Relaxed structures from a DFT study of a Si dangling bond (backed by three Si) near the interface of HfO2 on Si(001)

They can include metastable forms and reference structures, such as a clean host or a free molecule. Learned potentials proposed many of the starting structures, and made any amorphous part.

A reaction's end (ClH4Hf39O90Si104, net moment 1 μB), relaxed in r2SCAN under constraints:
238
Lattice="10.8885 0 0 0 10.8885 0 -0.3885 -0.5417 31.6355" pbc="T T T"
O 1.23 9.409 0.06
O 1.153 4.213 0.273
Si 7.613 8.415 0.413
Si 5.34 10.743 0.424
Si 0.128 10.546 0.496
Si 2.362 3.141 0.556
Si 10.819 5.253 0.642
Si 7.395 3.246 0.718
Si 5.796 5.039 0.702
Si 2.309 8.291 0.652
Si 1.2 1.396 1.715
Si 9.283 9.521 1.732
Si 6.514 1.39 1.817
Si 9.228 4.104 1.921
Si 3.941 4.181 1.917
Si 6.647 6.846 1.912
Si 3.863 9.559 1.851
Si 1.092 6.812 1.962
Si 7.971 0.047 3.122
Si 10.662 2.688 3.147
Si 2.52 0.074 3.186
Si 5.222 8.186 3.215
Si 10.603 8.207 3.224
Si 5.2 2.727 3.253
Si 2.55 5.512 3.264
Si 8.013 5.54 3.314
Si 9.318 1.365 4.549
Si 1.153 4.081 4.525
Si 1.13 9.581 4.534
Si 6.617 9.571 4.522
Si 3.854 1.386 4.618
Si 6.596 4.118 4.574
Si 3.875 6.861 4.627
Si 9.343 6.868 4.672
Si 5.256 0.018 5.918
Si 10.666 0.021 5.929
Si 7.967 2.744 5.914
Si 2.492 2.754 5.945
Si 10.724 5.456 5.934
Si 2.488 8.221 5.932
Si 5.235 5.465 5.952
Si 7.945 8.231 5.95
Si 1.137 1.385 7.289
Si 6.61 1.379 7.295
Si 3.869 4.104 7.314
Si 9.339 4.1 7.272
Si 1.172 6.823 7.314
Si 6.602 6.843 7.292
Si 3.884 9.554 7.278
Si 9.317 9.558 7.32
Si 2.522 0.026 8.622
Si 7.984 5.474 8.617
Si 5.227 8.181 8.647
Si 7.96 0.023 8.683
Si 5.244 2.734 8.661
Si 10.684 2.748 8.651
Si 2.528 5.465 8.692
Si 10.678 8.177 8.665
Si 3.861 1.364 10.014
Si 9.339 1.393 10.02
Si 1.155 4.085 10.04
Si 6.634 4.123 9.979
Si 3.911 6.818 10.043
Si 9.328 6.796 10.029
Si 1.188 9.544 9.99
Si 6.577 9.53 10.026
Si 10.734 0.03 11.343
Si 7.993 2.789 11.35
Si 5.202 0.001 11.384
Si 2.518 2.715 11.402
Si 5.282 5.435 11.383
Si 10.697 5.447 11.41
Si 7.92 8.126 11.368
Si 2.537 8.189 11.369
Si 6.563 1.459 12.631
Si 9.336 9.526 12.592
Si 3.919 4.065 12.732
Si 1.224 6.8 12.73
Si 1.173 1.356 12.801
Si 9.345 4.091 12.8
Si 6.604 6.76 12.815
Si 3.862 9.516 12.794
Si 7.971 0.077 13.815
Si 10.67 8.172 13.963
Si 5.253 2.721 14.138
Si 2.631 5.443 14.106
Si 5.198 8.112 14.149
Si 2.523 -0.002 14.197
Si -0.146 2.756 14.179
Si 7.978 5.397 14.213
Si 6.672 9.615 15.153
Si 9.225 1.344 15.315
Si 9.46 6.782 15.42
Si 1.107 9.437 15.431
Si 1.303 4.111 15.527
Si 3.952 1.32 15.57
Si 6.583 4.04 15.613
Si 3.912 6.746 15.655
Si 8.099 8.355 16.432
Si 10.316 -0.273 16.557
Si 0.331 5.882 16.73
Si 1.971 7.641 16.671
Si 5.543 -0.004 16.755
Si 7.665 2.308 16.802
Si 2.907 2.975 16.902
Si 5.139 5.215 17.114
O 9.167 9.498 17.198
O 6.618 1.123 17.341
O 6.964 7.659 17.324
O 4.025 4.031 17.583
O 10.592 0.422 18.025
H 8.36 2.855 17.994
O 4.997 9.891 17.96
H 2.15 8.081 18.073
O -0.013 5.415 18.239
O 2.361 2.322 18.3
O 5.745 5.752 18.543
Hf 5.987 7.983 19.051
Hf 9.243 10.203 19.309
O 7.74 8.947 19.411
Hf 1.007 1.374 19.463
O 1.68 10.271 19.534
O 3.917 7.863 19.582
Hf 3.684 9.971 19.696
O 10.586 2.815 19.792
O 8.093 0.865 19.881
O 4.329 1.037 19.939
O 8.581 6.122 19.85
O 5.981 2.988 20.021
Hf 10.12 4.834 19.975
Hf 3.946 3.145 20.202
O 10.135 8.712 20.3
Hf 6.839 4.932 20.443
O 2.489 4.532 20.494
O 5.507 9.702 20.608
O 8.511 3.747 20.657
O 10.501 0.35 20.783
Hf 6.251 0.879 20.762
O 6.53 7.109 20.765
O 2.099 1.946 21.071
O 4.826 5.031 21.056
Hf 3.351 6.589 21.144
Hf 8.404 7.825 21.181
Hf 9.224 1.978 21.381
Hf 0.871 9.543 21.473
O 0.354 5.247 21.55
O 1.534 7.611 21.588
O 2.962 10.039 21.626
O 7.649 9.841 21.891
O 7.323 1.91 22.176
O 4.08 2.838 22.239
Hf 1.668 3.781 22.29
O 4.427 7.65 22.336
O 9.151 6.314 22.424
O 6.912 4.911 22.492
O 5.268 0.429 22.636
O -0.214 2.793 22.568
Hf 3.223 0.837 22.73
O 10.199 8.697 22.848
Hf 5.724 9.08 22.752
O 3.054 5.399 22.936
Hf 0.172 6.73 23.013
Hf 5.035 4.484 23.229
O 1.096 -0.288 23.262
O 7.436 7.928 23.271
O 9.25 0.722 23.378
O 2.057 2.217 23.675
Hf 8.644 9.716 23.731
Hf 7.845 5.968 24.014
Hf 0.228 1.437 24.085
Hf 6.807 1.455 24.086
O 0.878 5.001 24.063
O 6.052 3.232 24.417
O 1.654 7.693 24.356
O 6.702 10.323 24.436
O 3.336 -0.296 24.476
O 5.728 5.967 24.509
O 4.994 8.565 24.764
Hf 2.636 5.947 24.949
O 9.955 6.616 24.859
O 3.684 4.188 25.083
O 8.574 4.377 25.191
Hf 1.716 9.55 25.242
O 0.294 2.812 25.548
O 5.135 1.309 25.554
O 8.053 1.467 25.725
O 8.886 9.532 25.719
O 0.744 0.338 25.787
Hf 10.533 4.74 25.788
O 7.655 6.965 25.865
Hf 4.823 10.251 25.904
Hf 5.675 7.219 26.101
Hf 4.395 2.949 26.413
O 1.424 5.608 26.538
O 3.665 6.804 26.487
Hf 9.395 7.666 26.597
Hf 7.786 3.264 26.806
O 0.365 8.658 26.761
O 3.09 9.484 26.788
O 5.921 4.173 26.892
O 6.279 9.179 27.048
Hf 8.041 -0.173 27.282
O 2.55 2.619 27.34
O 9.76 3.285 27.344
Hf 0.497 1.77 27.358
O 9.905 5.89 27.531
O 9.865 0.397 27.862
O 7.06 1.652 27.908
O 4.551 0.308 27.958
Hf 2.32 6.594 28.12
O 6.129 6.726 28.12
O 8.957 8.816 28.249
O 1.453 0.148 28.562
O 3.689 5.244 28.642
Hf 0.021 9.59 28.584
O 7.814 4.337 28.675
O 4.766 2.924 28.809
Hf 3.196 9.926 28.827
Hf 5.857 4.879 28.881
O 0.587 2.912 29.05
O 1.703 8.409 29.006
Hf 10.04 4.481 29.074
O 7.013 -0.459 29.19
Hf 2.533 3.575 29.15
O 1.21 5.29 29.178
Hf 6.41 8.467 29.182
Hf 5.719 1.167 29.302
O 4.438 8.448 29.272
H 9.682 0.358 30.441
Cl 8.938 2.144 30.444
O 7.506 7.388 30.532
O 10.16 -0.516 30.551
O 4.423 -0.03 30.625
O 2.749 2.437 30.775
O 5.335 4.974 30.792
O 9.791 5.243 30.895
H 2.579 7.062 31.146
O 6.079 9.054 31.603

A reaction's end (ClH4Hf39O90Si104, net moment 1 μB), relaxed in r2SCAN:
238
Lattice="10.8885 0 0 0 10.8885 0 -0.3885 -0.5417 31.6355" pbc="T T T"
O 6.588 9.681 0.04
O 1.405 9.299 0.133
O 1.314 4.315 0.239
Si 7.675 8.441 0.41
Si 0.204 10.379 0.378
Si 2.414 3.12 0.534
Si 5.493 10.838 0.519
H 10.728 1.992 0.637
Si 0.02 5.247 0.636
Si 2.497 8.227 0.72
Si 5.892 4.982 0.763
Si 7.557 3.242 1.02
Si 1.026 1.45 1.513
Si 9.378 9.477 1.749
Si 4.018 4.102 1.938
Si 6.715 6.85 1.909
Si 3.982 9.596 1.888
Si 6.621 1.378 2.02
Si 1.189 6.786 1.988
Si 9.421 4.132 2.072
Si 8.104 -0.002 3.2
Si 2.559 0.06 3.19
Si 10.789 2.67 3.278
Si 2.631 5.46 3.283
Si 5.312 8.188 3.252
Si 10.685 8.175 3.25
Si 5.245 2.709 3.366
Si 8.082 5.566 3.352
Si 9.409 1.342 4.625
Si 1.269 4.063 4.614
Si 6.667 4.126 4.624
Si 3.945 6.845 4.635
Si 6.711 9.543 4.577
Si 1.197 9.568 4.556
Si 3.881 1.349 4.666
Si 9.422 6.862 4.72
Si 5.318 -0.01 5.948
Si 2.553 8.199 5.947
Si 10.749 -0.006 5.985
Si 2.575 2.728 6.026
Si 8.03 2.729 5.954
Si 10.792 5.436 5.978
Si 5.299 5.468 5.991
Si 8.023 8.211 6.009
Si 1.201 1.364 7.346
Si 6.662 1.365 7.324
Si 9.401 4.082 7.309
Si 1.234 6.813 7.346
Si 6.665 6.83 7.336
Si 3.942 9.529 7.303
Si 3.947 4.095 7.362
Si 9.386 9.545 7.369
Si 2.583 -0.001 8.658
Si 8.011 0.01 8.713
Si 5.307 2.717 8.702
Si 10.736 2.728 8.69
Si 2.583 5.45 8.722
Si 8.04 5.453 8.652
Si 5.279 8.165 8.681
Si 10.737 8.158 8.705
Si 3.911 1.348 10.043
Si 6.688 4.107 10.014
Si 1.239 9.527 10.024
Si 9.382 1.38 10.052
Si 1.202 4.072 10.069
Si 3.958 6.804 10.072
Si 9.376 6.781 10.058
Si 6.622 9.52 10.053
Si -0.113 0.013 11.366
Si 5.243 -0.015 11.411
Si 2.559 2.697 11.425
Si 8.036 2.771 11.382
Si 5.323 5.417 11.407
Si 10.737 5.429 11.436
Si 7.959 8.108 11.39
Si 2.579 8.17 11.398
Si 9.369 9.513 12.609
Si 6.594 1.447 12.653
Si 1.206 1.343 12.82
Si 3.953 4.052 12.752
Si 9.38 4.078 12.824
Si 6.637 6.745 12.835
Si 1.256 6.787 12.752
Si 3.896 9.503 12.815
Si 7.995 0.058 13.828
Si 10.697 8.159 13.977
Si 2.655 5.425 14.121
Si 2.551 -0.018 14.212
Si -0.119 2.739 14.195
Si 5.28 2.706 14.157
Si 8.004 5.378 14.231
Si 5.224 8.094 14.164
Si 6.688 9.603 15.164
Si 9.241 1.333 15.32
Si 9.477 6.773 15.428
Si 1.129 9.427 15.444
Si 1.319 4.099 15.537
Si 3.969 1.311 15.582
Si 6.603 4.026 15.631
Si 3.928 6.736 15.663
Si 8.108 8.338 16.439
Si 10.327 10.603 16.554
Si 0.344 5.872 16.734
Si 1.985 7.628 16.677
Si 5.551 -0.017 16.76
Si 7.681 2.291 16.816
Si 2.911 2.961 16.908
Si 5.14 5.201 17.114
O 9.179 9.484 17.196
O 6.635 1.101 17.348
O 6.97 7.641 17.327
O 4.025 4.021 17.583
O 10.579 0.43 18.016
H 8.379 2.832 18.006
O 4.988 9.876 17.957
H 2.149 8.067 18.08
O -0.015 5.413 18.24
O 2.358 2.31 18.304
O 5.73 5.75 18.542
Hf 5.954 7.979 19.034
Hf 9.22 10.212 19.288
O 7.698 8.972 19.4
Hf 0.981 1.38 19.457
O 1.646 10.269 19.52
O 3.881 7.847 19.562
Hf 3.645 9.96 19.684
O 10.56 2.821 19.779
O 8.551 6.133 19.823
O 8.071 0.872 19.865
O 4.316 1.017 19.932
O 5.955 2.991 19.994
Hf 10.086 4.838 19.961
Hf 3.934 3.127 20.204
O 10.099 8.715 20.272
Hf 6.8 4.927 20.425
O 2.461 4.512 20.482
O 8.478 3.754 20.644
O 5.453 9.67 20.6
O 6.497 7.111 20.747
O 10.47 0.353 20.766
Hf 6.234 0.823 20.758
O 4.791 5.022 21.046
O 2.075 1.933 21.069
Hf 3.304 6.568 21.116
Hf 8.37 7.822 21.146
Hf 9.181 1.982 21.366
O 0.326 5.253 21.527
Hf 0.832 9.545 21.453
O 1.492 7.612 21.563
O 2.919 10.038 21.616
O 7.559 9.902 21.875
O 7.269 1.915 22.149
O 4.068 2.82 22.244
Hf 1.628 3.776 22.273
O 4.378 7.629 22.305
O 9.105 6.318 22.388
O -0.253 2.803 22.545
O 6.872 4.923 22.472
O 5.221 0.406 22.629
Hf 3.181 0.836 22.726
Hf 5.657 9.061 22.737
O 10.134 8.704 22.811
O 3.019 5.381 22.923
Hf 0.128 6.733 22.985
Hf 5.008 4.48 23.226
O 7.393 7.953 23.231
O 1.027 -0.302 23.254
O 9.211 0.735 23.327
O 2.008 2.217 23.663
Hf 8.588 9.74 23.68
O 0.831 5.005 24.034
Hf 7.791 5.996 23.986
Hf 0.176 1.444 24.069
Hf 6.737 1.474 24.053
O 1.606 7.676 24.327
O 6.087 3.275 24.421
O 3.253 -0.299 24.463
O 5.667 5.985 24.481
O 6.634 10.34 24.469
O 4.923 8.554 24.724
O 9.893 6.633 24.809
Hf 2.597 5.929 24.929
O 3.641 4.167 25.086
O 8.523 4.411 25.145
Hf 1.603 9.537 25.213
O 5.039 1.346 25.485
O 0.212 2.825 25.521
O 8.018 1.505 25.658
Hf 10.469 4.761 25.739
O 8.846 9.574 25.659
O 0.676 0.361 25.779
O 7.592 6.986 25.843
Hf 4.771 10.266 25.833
Hf 5.615 7.228 26.096
Hf 4.298 2.929 26.454
O 1.367 5.584 26.506
O 3.611 6.762 26.495
Hf 9.358 7.725 26.541
Hf 7.69 3.303 26.727
O 0.306 8.659 26.704
O 3.03 9.405 26.714
O 5.824 4.21 26.87
O 6.175 9.165 27.004
Hf 7.954 -0.131 27.198
Hf 0.394 1.798 27.344
O 9.677 3.333 27.311
O 2.411 2.678 27.354
O 9.855 5.949 27.473
O 9.747 0.452 27.847
O 6.96 1.692 27.807
O 4.406 0.338 27.868
Hf 2.213 6.592 28.085
O 6.007 6.751 28.142
O 8.833 8.846 28.177
O 1.365 0.179 28.518
O 7.755 4.367 28.622
Hf -0.139 9.672 28.645
O 4.654 2.949 28.727
Hf 3.052 9.884 28.657
O 3.578 5.29 28.766
Hf 5.774 4.877 28.858
O 1.615 8.4 28.942
Hf 9.956 4.57 28.993
O 6.925 -0.421 29.061
O 0.417 2.928 29.089
O 1.079 5.319 29.146
Hf 5.601 1.168 29.225
Hf 2.392 3.598 29.171
Hf 6.394 8.509 29.155
O 4.441 8.66 29.376
O 7.492 7.418 30.516
O 10.201 10.094 30.504
Cl 7.723 2.08 30.679
O 2.742 2.407 30.723
O 4.656 0.216 30.804
O 5.469 4.754 30.813
O 9.726 5.072 30.916
H 2.777 6.971 31.23

A reaction's end (ClH4Hf39O90Si104, net moment 1 μB), relaxed in r2SCAN:
238
Lattice="10.8885 0 0 0 10.8885 0 -0.3885 -0.5417 31.6355" pbc="T T T"
O 1.246 9.482 0.025
O 1.174 4.195 0.287
Si 7.634 8.444 0.421
Si 5.384 10.791 0.439
Si 0.111 10.567 0.521
Si 2.388 3.125 0.581
Si 10.845 5.24 0.642
Si 2.323 8.358 0.638
Si 5.862 5.01 0.756
Si 7.491 3.257 1.058
Si 1.218 1.398 1.745
Si 9.294 9.524 1.769
Si 3.973 4.17 1.936
Si 1.114 6.842 1.929
Si 6.675 6.865 1.917
Si 3.895 9.594 1.854
Si 6.507 1.372 1.952
Si 9.357 4.156 2.082
Si 8.002 0.035 3.189
Si 2.544 0.078 3.209
Si 10.738 2.676 3.239
Si 2.574 5.534 3.249
Si 5.241 8.199 3.221
Si 10.63 8.206 3.238
Si 5.188 2.735 3.337
Si 8.033 5.588 3.37
Si 9.35 1.364 4.603
Si 1.215 4.102 4.567
Si 6.618 4.136 4.616
Si 3.894 6.872 4.635
Si 1.153 9.583 4.556
Si 6.636 9.561 4.561
Si 3.854 1.382 4.677
Si 9.377 6.894 4.723
Si 5.276 0.018 5.948
Si 7.995 2.75 5.943
Si 2.514 8.223 5.948
Si 10.695 0.02 5.964
Si 2.524 2.767 5.996
Si 5.25 5.489 5.975
Si 10.755 5.464 5.959
Si 7.97 8.24 5.992
Si 1.159 1.391 7.321
Si 6.633 1.384 7.317
Si 3.905 4.117 7.349
Si 9.368 4.107 7.296
Si 1.202 6.83 7.338
Si 6.625 6.849 7.322
Si 3.905 9.553 7.302
Si 9.344 9.567 7.355
Si 2.548 0.031 8.638
Si 8.011 5.48 8.632
Si 7.983 0.035 8.703
Si 5.274 2.738 8.682
Si 10.703 2.752 8.672
Si 2.555 5.474 8.711
Si 5.248 8.185 8.667
Si 10.703 8.179 8.683
Si 3.885 1.368 10.028
Si 9.359 1.401 10.041
Si 6.663 4.129 9.995
Si 9.353 6.801 10.045
Si 1.211 9.549 10.006
Si 6.599 9.538 10.041
Si 1.178 4.092 10.054
Si 3.935 6.824 10.063
Si -0.133 0.035 11.348
Si 5.223 0.008 11.391
Si 2.541 2.719 11.406
Si 8.016 2.796 11.363
Si 5.306 5.438 11.389
Si 10.721 5.453 11.418
Si 7.943 8.13 11.371
Si 2.559 8.193 11.379
Si 6.58 1.466 12.635
Si 9.358 9.53 12.595
Si 3.944 4.065 12.735
Si 1.252 6.8 12.739
Si 1.194 1.361 12.804
Si 9.371 4.097 12.807
Si 6.629 6.763 12.818
Si 3.884 9.522 12.799
Si 7.991 0.083 13.802
Si 10.692 8.174 13.95
Si 5.271 2.721 14.137
Si 2.658 5.442 14.101
Si 5.219 8.113 14.144
Si 2.543 0.004 14.192
Si -0.122 2.76 14.178
Si 8 5.4 14.21
Si 6.69 9.624 15.142
Si 9.238 1.351 15.303
Si 9.485 6.787 15.408
Si 1.125 9.442 15.417
Si 1.327 4.117 15.527
Si 3.969 1.322 15.571
Si 6.603 4.04 15.606
Si 3.934 6.748 15.649
Si 8.122 8.361 16.405
Si 10.335 -0.266 16.528
Si 5.564 -0.002 16.742
Si 0.355 5.894 16.713
Si 1.992 7.649 16.654
Si 7.68 2.307 16.792
Si 2.931 2.983 16.897
Si 5.16 5.215 17.098
O 9.187 9.506 17.186
O 6.635 1.122 17.347
O 6.997 7.662 17.316
O 4.051 4.032 17.603
O 10.613 0.432 18.004
H 8.376 2.856 17.984
O 5.02 9.888 17.959
H 2.168 8.097 18.055
O 0.005 5.429 18.228
O 2.397 2.338 18.316
O 5.771 5.758 18.531
Hf 5.996 7.99 19.013
Hf 9.257 10.208 19.272
Hf 1.013 1.377 19.432
O 7.741 8.965 19.403
O 1.687 10.275 19.521
O 3.923 7.858 19.567
Hf 3.688 9.964 19.67
O 10.602 2.824 19.781
O 8.591 6.138 19.831
O 8.108 0.867 19.861
O 4.33 1.032 19.936
Hf 10.13 4.843 19.945
O 5.981 2.988 19.991
Hf 3.948 3.143 20.144
O 10.141 8.719 20.275
Hf 6.836 4.94 20.396
O 2.495 4.532 20.476
O 8.512 3.756 20.616
O 5.499 9.7 20.6
Hf 6.261 0.873 20.73
O 6.533 7.121 20.741
O 10.51 0.357 20.763
O 4.83 5.032 21.028
O 2.102 1.946 21.057
Hf 3.356 6.581 21.111
Hf 8.408 7.823 21.142
Hf 9.229 1.991 21.344
Hf 0.874 9.551 21.445
O 0.362 5.25 21.531
O 1.537 7.617 21.572
O 2.96 10.046 21.612
O 7.625 9.867 21.882
O 7.324 1.922 22.136
O 4.091 2.84 22.211
Hf 1.676 3.777 22.258
O 4.424 7.641 22.312
O 9.156 6.319 22.401
O 6.913 4.928 22.454
O 5.279 0.436 22.62
O -0.212 2.799 22.55
Hf 3.237 0.857 22.689
Hf 5.713 9.072 22.718
O 10.19 8.701 22.822
O 3.068 5.387 22.922
Hf 0.179 6.736 22.982
Hf 5.051 4.473 23.197
O 7.431 7.935 23.248
O 1.075 -0.304 23.261
O 9.244 0.73 23.346
O 2.058 2.212 23.654
Hf 8.639 9.725 23.683
Hf 6.803 1.46 24.035
O 0.889 5.008 24.041
Hf 7.836 5.977 23.972
Hf 0.225 1.443 24.059
O 1.662 7.685 24.349
O 3.327 -0.293 24.446
O 6.128 3.256 24.386
O 5.714 5.965 24.485
O 6.68 10.329 24.451
O 4.975 8.547 24.737
O 9.96 6.631 24.825
Hf 2.654 5.933 24.924
O 3.687 4.161 25.081
O 8.585 4.397 25.154
Hf 1.699 9.562 25.191
O 5.108 1.338 25.502
O 0.279 2.817 25.524
O 8.066 1.474 25.677
Hf 10.538 4.755 25.739
O 8.88 9.545 25.677
O 0.737 0.356 25.783
O 7.647 6.956 25.845
Hf 4.829 10.258 25.839
Hf 5.671 7.217 26.082
Hf 4.345 2.92 26.434
O 1.437 5.589 26.521
O 3.679 6.759 26.497
Hf 9.385 7.692 26.54
Hf 7.761 3.271 26.726
O 0.343 8.699 26.729
O 3.082 9.443 26.736
O 5.888 4.155 26.875
O 6.264 9.161 27.017
Hf 8.02 -0.164 27.214
Hf 0.453 1.78 27.341
O 9.744 3.305 27.313
O 2.476 2.632 27.361
O 9.922 5.933 27.478
O 7.039 1.651 27.838
O 4.513 0.298 27.872
O 9.823 0.407 27.87
Hf 2.326 6.574 28.101
O 6.109 6.712 28.125
O 8.948 8.807 28.218
O 1.428 0.14 28.557
O 7.825 4.329 28.618
Hf -0.002 9.584 28.556
O 3.663 5.239 28.738
Hf 3.167 9.898 28.73
O 4.718 2.903 28.76
Hf 5.853 4.85 28.857
Hf 10.035 4.551 28.99
O 1.688 8.387 28.953
O 7.023 -0.463 29.123
O 0.483 2.905 29.089
Hf 5.677 1.148 29.228
Hf 2.461 3.565 29.176
O 1.168 5.294 29.157
Hf 6.42 8.467 29.159
O 4.449 8.498 29.288
H 9.219 -0.072 30.458
O 7.518 7.419 30.532
O 4.512 0.049 30.64
O 10.06 10.346 30.564
Cl 7.757 2.093 30.704
O 2.733 2.421 30.773
O 5.503 4.773 30.8
O 9.729 5.071 30.883
H 2.585 7.135 31.122
O 6.125 9.106 31.617

A reaction's end (ClH4Hf39O90Si104, net moment 1 μB), relaxed in r2SCAN under constraints:
238
Lattice="10.8885 0 0 0 10.8885 0 -0.3885 -0.5417 31.6355" pbc="T T T"
O 1.229 9.409 0.058
O 1.155 4.219 0.27
Si 7.614 8.42 0.413
Si 5.338 10.744 0.422
Si 0.131 10.551 0.49
Si 2.363 3.147 0.551
Si 10.821 5.26 0.636
Si 7.372 3.258 0.75
Si 5.785 5.051 0.704
Si 2.308 8.292 0.652
Si 1.201 1.401 1.711
Si 9.284 9.527 1.728
Si 6.505 1.388 1.824
Si 9.229 4.109 1.915
Si 3.936 4.187 1.92
Si 6.647 6.852 1.913
Si 3.861 9.562 1.85
Si 1.09 6.815 1.963
Si 7.971 0.05 3.121
Si 10.662 2.692 3.144
Si 2.519 0.078 3.183
Si 5.221 8.191 3.216
Si 10.602 8.212 3.223
Si 5.195 2.732 3.256
Si 2.547 5.517 3.266
Si 8.014 5.543 3.311
Si 9.318 1.37 4.546
Si 1.151 4.085 4.525
Si 1.129 9.585 4.532
Si 6.616 9.575 4.521
Si 3.85 1.389 4.619
Si 6.596 4.123 4.572
Si 3.874 6.865 4.627
Si 9.342 6.873 4.67
Si 5.255 0.022 5.918
Si 10.665 0.025 5.927
Si 7.966 2.747 5.912
Si 2.49 2.758 5.945
Si 10.722 5.46 5.933
Si 2.487 8.226 5.93
Si 7.944 8.235 5.949
Si 5.235 5.47 5.951
Si 1.136 1.388 7.288
Si 6.609 1.383 7.293
Si 3.869 4.108 7.313
Si 9.338 4.104 7.271
Si 1.172 6.827 7.313
Si 6.602 6.846 7.29
Si 3.883 9.557 7.277
Si 9.317 9.562 7.318
Si 2.522 0.03 8.621
Si 10.683 2.752 8.649
Si 7.984 5.478 8.616
Si 5.226 8.185 8.645
Si 7.959 0.027 8.681
Si 5.244 2.737 8.66
Si 2.527 5.469 8.69
Si 10.677 8.181 8.663
Si 3.861 1.367 10.012
Si 9.339 1.397 10.018
Si 1.155 4.088 10.038
Si 6.634 4.127 9.977
Si 3.911 6.821 10.041
Si 9.328 6.8 10.027
Si 1.188 9.547 9.988
Si 6.577 9.534 10.024
Si 10.735 0.034 11.341
Si 7.994 2.793 11.348
Si 5.202 0.005 11.382
Si 2.518 2.719 11.4
Si 5.282 5.439 11.381
Si 10.697 5.45 11.408
Si 7.92 8.13 11.366
Si 2.537 8.192 11.367
Si 6.564 1.462 12.628
Si 9.337 9.53 12.59
Si 3.919 4.069 12.73
Si 1.224 6.803 12.728
Si 1.173 1.36 12.798
Si 9.346 4.094 12.798
Si 6.604 6.763 12.812
Si 3.862 9.52 12.792
Si 7.972 0.08 13.812
Si 10.671 8.176 13.96
Si 5.254 2.725 14.136
Si 2.632 5.447 14.103
Si 5.198 8.116 14.147
Si 2.524 0.001 14.194
Si -0.145 2.759 14.176
Si 7.979 5.4 14.21
Si 6.673 9.618 15.15
Si 9.227 1.347 15.312
Si 9.461 6.785 15.417
Si 1.109 9.44 15.428
Si 1.305 4.115 15.524
Si 3.953 1.323 15.567
Si 6.585 4.043 15.61
Si 3.913 6.75 15.652
Si 8.1 8.358 16.428
Si 10.317 -0.271 16.554
Si 0.333 5.884 16.727
Si 1.973 7.644 16.669
Si 5.545 -0.001 16.751
Si 7.667 2.311 16.799
Si 2.909 2.978 16.898
Si 5.141 5.218 17.112
O 9.168 9.501 17.194
O 6.619 1.127 17.338
O 6.964 7.661 17.319
O 4.028 4.033 17.58
O 10.594 0.424 18.022
H 8.361 2.859 17.992
O 5 9.893 17.956
H 2.151 8.084 18.071
O -0.011 5.416 18.236
O 2.363 2.324 18.296
O 5.748 5.754 18.54
Hf 5.991 7.984 19.049
Hf 9.246 10.204 19.306
O 7.745 8.945 19.407
Hf 1.01 1.374 19.459
O 1.684 10.272 19.529
O 3.921 7.865 19.577
Hf 3.688 9.972 19.691
O 10.589 2.815 19.788
O 8.583 6.122 19.846
O 8.095 0.865 19.879
O 4.332 1.039 19.935
O 5.985 2.988 20.018
Hf 10.123 4.833 19.971
Hf 3.949 3.146 20.196
O 10.139 8.712 20.294
Hf 6.843 4.932 20.44
O 2.493 4.533 20.489
O 5.513 9.704 20.603
O 8.514 3.746 20.654
O 10.505 0.349 20.779
Hf 6.254 0.883 20.758
O 6.534 7.11 20.764
O 2.102 1.946 21.066
O 4.83 5.032 21.051
Hf 3.355 6.59 21.139
Hf 8.409 7.825 21.179
Hf 9.227 1.978 21.378
O 0.358 5.246 21.546
Hf 0.875 9.542 21.467
O 1.538 7.61 21.582
O 2.965 10.038 21.62
O 7.657 9.837 21.886
O 7.327 1.91 22.174
O 4.082 2.84 22.233
Hf 1.673 3.781 22.285
O 4.43 7.651 22.331
O 9.155 6.312 22.42
O 6.916 4.908 22.489
O 5.273 0.428 22.631
O -0.21 2.792 22.563
Hf 3.227 0.836 22.725
Hf 5.731 9.079 22.746
O 10.204 8.695 22.843
O 3.057 5.401 22.93
Hf 0.176 6.728 23.008
Hf 5.037 4.486 23.222
O 1.101 -0.289 23.256
O 7.442 7.926 23.269
O 9.255 0.72 23.376
O 2.063 2.216 23.669
Hf 8.649 9.714 23.729
Hf 7.851 5.965 24.011
Hf 0.234 1.436 24.08
Hf 6.814 1.454 24.085
O 0.883 5.001 24.058
O 1.657 7.693 24.349
O 6.043 3.227 24.415
O 6.709 10.322 24.428
O 3.342 -0.298 24.471
O 5.735 5.965 24.505
O 5.002 8.563 24.759
Hf 2.64 5.949 24.944
O 9.96 6.614 24.855
O 3.687 4.191 25.072
O 8.579 4.373 25.188
Hf 1.722 9.549 25.237
O 0.303 2.811 25.542
O 5.145 1.302 25.553
O 8.057 1.466 25.723
O 8.891 9.529 25.717
O 0.751 0.336 25.78
Hf 10.538 4.739 25.785
O 7.661 6.962 25.863
Hf 4.828 10.247 25.9
Hf 5.681 7.216 26.097
Hf 4.409 2.952 26.395
O 1.43 5.608 26.533
O 3.67 6.805 26.48
Hf 9.401 7.662 26.596
Hf 7.797 3.263 26.81
O 0.371 8.656 26.757
O 3.095 9.481 26.783
O 5.931 4.173 26.889
O 6.286 9.177 27.044
Hf 8.05 -0.174 27.281
O 2.569 2.616 27.328
O 9.771 3.283 27.34
Hf 0.511 1.769 27.35
O 9.913 5.886 27.529
O 9.876 0.395 27.853
O 7.069 1.65 27.909
O 4.559 0.303 27.954
Hf 2.326 6.592 28.116
O 6.137 6.725 28.117
O 8.965 8.815 28.247
O 1.461 0.146 28.557
O 3.701 5.245 28.631
Hf 0.027 9.59 28.581
O 7.822 4.338 28.673
O 4.777 2.923 28.812
Hf 3.201 9.922 28.822
Hf 5.866 4.878 28.88
O 0.612 2.913 29.034
O 1.709 8.408 29.002
Hf 2.553 3.573 29.141
Hf 10.053 4.472 29.077
O 7.021 -0.46 29.188
O 1.224 5.288 29.177
Hf 6.416 8.466 29.177
Hf 5.722 1.162 29.295
O 4.445 8.447 29.271
H 9.722 0.387 30.43
Cl 9.003 2.17 30.41
O 10.168 -0.505 30.545
O 7.506 7.389 30.533
O 4.425 -0.028 30.622
O 2.756 2.443 30.775
O 5.334 4.975 30.791
O 9.803 5.258 30.889
H 2.58 7.061 31.149
O 6.081 9.059 31.606
